Relaxed point defects in Ir4Te5Sb3 (R3)

Each is one defect in a periodic cell, named by the atoms that it adds and removes. Nearby atoms may have rearranged, and its site needn't be the most stable one. Unless it was free, the lattice is the bulk crystal's, which may come from another functional.

One interstitial H atom (HIr12Sb9Te15), relaxed in r2SCAN with the lattice free:
37
Lattice="-9.1387 0 0 4.5694 -7.9144 0 13.7081 -7.9143 11.2151" pbc="T T T"
Ir -0.048 -7.869 0
Ir 2.259 -3.981 0
Ir -2.262 -3.927 0
Te -4.586 -2.621 0.353
Te 2.263 -7.922 1.378
Te -3.462 -5.902 1.378
Te 1.149 -1.954 1.378
Sb -1.127 -7.217 2.334
Sb 2.234 -5.242 2.334
Sb -1.158 -3.319 2.334
Te -4.586 -2.621 3.249
Ir 2.252 -9.284 3.734
Ir 6.904 -9.196 3.734
Ir -0.017 -5.259 3.727
Ir 4.502 -5.212 3.734
Te 4.552 -7.897 3.985
Te 5.697 -11.115 5.103
Te 1.193 -7.28 5.103
Te 6.767 -5.297 5.103
H -0.017 -5.259 5.906
Sb 2.255 -10.539 6.072
Sb 7.989 -8.567 6.072
Sb 3.414 -4.587 6.072
Te 4.552 -7.897 6.98
Ir 9.122 -10.536 7.446
Ir 4.531 -10.493 7.473
Ir 2.315 -6.581 7.473
Ir 6.811 -6.618 7.473
Te 13.691 -13.174 7.682
Te 10.272 -12.518 8.863
Te 6.83 -10.54 8.863
Te 10.264 -8.549 8.863
Sb 7.963 -13.863 9.811
Sb 12.583 -9.876 9.811
Sb 6.82 -7.868 9.811
Te 13.691 -13.174 10.738
Ir 4.552 -7.897 11.182
